Relaxed structures: W3RhB3

One point defect at a time was put into W3RhB3: W vacancy (15-fold site); W vacancy (4-fold site); B interstitial. The perfect cell has 42 atoms. Its lattice was held, and the atoms relaxed.

A neutral W vacancy (15-fold site) in W3RhB3 (Cmcm), 42-atom cell, relaxed in r2SCAN:
{"group": "Amm2", "cell": {"a": 11.081, "b": 9.581, "c": 8.636}, "sites": [["B", "2a", 0, 0, 0.0468], ["B", "2b", 0.5, 0, 0.6242], ["B", "4c", 0.1384, 0, 0.9293], ["B", "4c", 0.3626, 0, 0.734], ["B", "4d", 0, 0.1677, 0.5413], ["B", "4e", 0.5, 0.1643, 0.1286], ["B", "8f", 0.1399, 0.1676, 0.4237], ["B", "8f", 0.3648, 0.1671, 0.2454], ["Rh", "4c", 0.2573, 0, 0.3332], ["Rh", "8f", 0.2495, 0.1616, 0.8312], ["W", "2a", 0, 0, 0.3318], ["W", "4c", 0.1346, 0, 0.6155], ["W", "4c", 0.3658, 0, 0.0524], ["W", "4d", 0, 0.1647, 0.8347], ["W", "4e", 0.5, 0.1649, 0.8379], ["W", "8f", 0.1403, 0.1686, 0.1192], ["W", "8f", 0.3654, 0.1677, 0.5432]]}

A neutral W vacancy (15-fold site) in W3RhB3 (Cmcm), 42-atom cell, relaxed in PBEsol:
{"group": "Amm2", "cell": {"a": 11.03, "b": 9.566, "c": 8.609}, "sites": [["B", "2a", 0, 0, 0.047], ["B", "2b", 0.5, 0, 0.6245], ["B", "4c", 0.1386, 0, 0.929], ["B", "4c", 0.362, 0, 0.7339], ["B", "4d", 0, 0.1676, 0.5413], ["B", "4e", 0.5, 0.1647, 0.1283], ["B", "8f", 0.1404, 0.1677, 0.423], ["B", "8f", 0.3649, 0.1672, 0.2466], ["Rh", "4c", 0.2566, 0, 0.333], ["Rh", "8f", 0.2497, 0.1616, 0.8313], ["W", "2a", 0, 0, 0.3315], ["W", "4c", 0.1352, 0, 0.6155], ["W", "4c", 0.3653, 0, 0.0528], ["W", "4d", 0, 0.1646, 0.8344], ["W", "4e", 0.5, 0.1643, 0.8377], ["W", "8f", 0.1406, 0.1687, 0.1192], ["W", "8f", 0.3647, 0.1679, 0.543]]}

A neutral W vacancy (4-fold site) in W3RhB3 (Cmcm), 42-atom cell, relaxed in r2SCAN:
41
Lattice="4.7905 -4.3179 0 -4.7905 -4.3179 0 0 0 -11.0811" pbc="T T T"
Rh -4.704 -4.364 -11.06
Rh -1.684 -4.364 -11.06
Rh 1.597 -4.266 -11.072
B 0.018 -3.425 -9.891
B 3.175 -3.425 -9.891
W -0.005 -6.14 -9.835
B -3.194 -3.468 -9.825
W -1.592 -1.822 -9.835
B -1.639 -6.785 -8.38
B 0.042 -2.467 -8.38
W 0.002 -8.629 -8.305
B 1.597 -6.811 -8.311
W -1.599 -4.311 -8.305
W 1.597 -4.264 -8.336
W 0.002 -6.18 -6.803
B -3.194 -3.528 -6.767
B -0.01 -3.514 -6.826
B 3.204 -3.514 -6.826
W -1.599 -1.862 -6.803
W 1.597 -1.839 -6.839
Rh -1.582 -4.335 -5.531
Rh 1.597 -4.312 -5.545
Rh -0.015 -0.017 -5.531
W -1.587 -6.801 -4.267
W 1.597 -6.79 -4.266
B -3.194 -5.14 -4.325
B 0.008 -5.127 -4.298
B 3.186 -5.127 -4.298
W -0.009 -2.483 -4.267
W -1.597 -4.34 -2.754
W 1.597 -4.334 -2.761
B 1.597 -1.842 -2.759
W 0.001 -0.022 -2.754
B 0.001 -6.146 -2.747
B -1.598 -1.828 -2.747
B -3.194 -5.172 -1.266
W -1.564 -6.844 -1.22
W 1.597 -6.757 -1.209
B -0.023 -5.131 -1.19
B 3.216 -5.131 -1.19
W -0.033 -2.526 -1.22

A neutral W vacancy (4-fold site) in W3RhB3 (Cmcm), 42-atom cell, relaxed in PBEsol:
41
Lattice="4.7831 -4.3046 0 -4.7831 -4.3046 0 0 0 -11.0295" pbc="T T T"
Rh -4.697 -4.352 -11.006
Rh -1.68 -4.352 -11.006
Rh 1.594 -4.259 -11.023
B 0.017 -3.417 -9.851
B 3.172 -3.417 -9.851
W -0.002 -6.12 -9.791
B -3.189 -3.456 -9.785
W -1.592 -1.815 -9.791
W 0 -8.604 -8.268
B -1.638 -6.763 -8.341
B 1.594 -6.792 -8.27
W -1.594 -4.3 -8.268
W 1.594 -4.252 -8.298
B 0.043 -2.458 -8.341
W 0.001 -6.16 -6.768
B -0.009 -3.508 -6.791
B 3.197 -3.508 -6.791
W -1.595 -1.856 -6.768
W 1.594 -1.834 -6.797
B -3.189 -3.524 -6.734
Rh -1.579 -4.32 -5.506
Rh 1.594 -4.3 -5.521
Rh -0.015 -0.016 -5.506
W -1.585 -6.779 -4.253
W 1.594 -6.77 -4.251
B -3.189 -5.119 -4.308
B 0.008 -5.107 -4.281
B 3.181 -5.107 -4.281
W -0.009 -2.475 -4.253
B 0.001 -6.127 -2.735
W -1.596 -4.325 -2.741
W 1.594 -4.317 -2.749
B -1.596 -1.823 -2.735
B 1.594 -1.84 -2.744
W 0.001 -0.02 -2.741
B -3.189 -5.152 -1.259
W -1.559 -6.824 -1.21
W 1.594 -6.739 -1.201
B -0.023 -5.11 -1.18
B 3.212 -5.11 -1.18
W -0.035 -2.52 -1.21

A neutral B interstitial in W3RhB3 (Cmcm), 42-atom cell, relaxed in r2SCAN:
{"group": "Amm2", "cell": {"a": 11.081, "b": 9.581, "c": 8.636}, "sites": [["B", "2a", 0, 0, 0.378], ["B", "2b", 0.5, 0, 0.0232], ["B", "2b", 0.5, 0, 0.8453], ["B", "4c", 0.14, 0, 0.2583], ["B", "4c", 0.3531, 0, 0.1009], ["B", "4d", 0, 0.1653, 0.8816], ["B", "4e", 0.5, 0.1717, 0.4447], ["B", "8f", 0.1372, 0.1622, 0.7666], ["B", "8f", 0.3604, 0.1673, 0.5651], ["Rh", "4c", 0.2486, 0, 0.6655], ["Rh", "8f", 0.2492, 0.178, 0.1715], ["W", "2a", 0, 0, 0.6696], ["W", "2b", 0.5, 0, 0.6231], ["W", "4c", 0.1364, 0, 0.9598], ["W", "4c", 0.3561, 0, 0.3745], ["W", "4d", 0, 0.1687, 0.1725], ["W", "4e", 0.5, 0.1783, 0.1744], ["W", "8f", 0.1359, 0.1657, 0.4532], ["W", "8f", 0.3649, 0.1565, 0.8886]]}

A neutral B interstitial in W3RhB3 (Cmcm), 42-atom cell, relaxed in PBEsol:
{"group": "Amm2", "cell": {"a": 11.03, "b": 9.566, "c": 8.609}, "sites": [["B", "2a", 0, 0, 0.3776], ["B", "2b", 0.5, 0, 0.0246], ["B", "2b", 0.5, 0, 0.8463], ["B", "4c", 0.1405, 0, 0.2573], ["B", "4c", 0.3529, 0, 0.1016], ["B", "4d", 0, 0.1653, 0.8819], ["B", "4e", 0.5, 0.1716, 0.4446], ["B", "8f", 0.1375, 0.1622, 0.7661], ["B", "8f", 0.3598, 0.1671, 0.5651], ["Rh", "4c", 0.2486, 0, 0.6655], ["Rh", "8f", 0.2491, 0.1779, 0.1716], ["W", "2a", 0, 0, 0.6693], ["W", "2b", 0.5, 0, 0.6234], ["W", "4c", 0.1369, 0, 0.9599], ["W", "4c", 0.3559, 0, 0.3744], ["W", "4d", 0, 0.169, 0.1721], ["W", "4e", 0.5, 0.1793, 0.1746], ["W", "8f", 0.1362, 0.1656, 0.4532], ["W", "8f", 0.3643, 0.1563, 0.8885]]}
